Tetragonal Li2PbNSb from first principles

Li2PbNSb was built from Li2PbNAs (P4/mmm; itself a randomly generated crystal) by replacing As by Sb.

How was it computed?
PBE: plane-wave DFT (VASP), gave the structure
PET-OMAD-S: machine-learned potential, relaxed for itself
PBE+D3(BJ): plane-wave DFT (GPAW), relaxed for itself

Computing times, on virtual CPUs of a shared server
Method | k-points | One run
PBE (VASP) | 9×9×8 | not given
PBE+D3(BJ) (GPAW) | 9×9×8 | 2.2 min on 2 CPUs
r2SCAN+D3(BJ) (GPAW) | 9×9×8 | 2.6 min on 6 CPUs
PET-OMAD-S | n/a | under 1 s on 1 CPU
One run is the wall time to compute the 5-atom cell from scratch, at fixed geometry with those k-points, plus any analysis of its bands, orbitals and charges, which differs between methods.

The density of states is a broadened average over interpolated bands, and can be 20% or more from the value at the Fermi level itself. PBE: This metal's shear constants change too much with the k-mesh or smearing to give.

Where are the atoms?
The crystal is tetragonal (P4/mmm). Its primitive cell in POSCAR format:
Li2PbNSb
1.0
-4.3841 0 0
0 -4.3841 0
0 0 4.7588
Li N Sb Pb
2 1 1 1
Direct
0.5 0 0
0 0.5 0
0.5 0.5 0
0 0 0.5
0.5 0.5 0.5

What is known of its stability?
At 0 K, PBE finds a vibration that is very soft or unstable, though local-orbital RPBE in the program SIESTA finds no imaginary vibration at the zone centre.

What does the calculation predict?
Formation energy (eV/atom): PBE gives 0.017, PET-OMAD-S gives −0.012, PBE+D3(BJ) gives −0.039
Volume per atom (Å³): PBE gives 18.29, PET-OMAD-S gives 17.81, PBE+D3(BJ) gives 17.40
Bulk modulus (GPa): PBE gives 54, PET-OMAD-S gives 55
Density of states at E_F (states/eV per atom): PBE gives 0.65, PBE+D3(BJ) gives 0.58
Highest phonon at Γ (cm⁻¹): PBE gives 347, PET-OMAD-S gives 354

It has no band gap in PBE, and the states at the Fermi level are mainly Sb p and N p.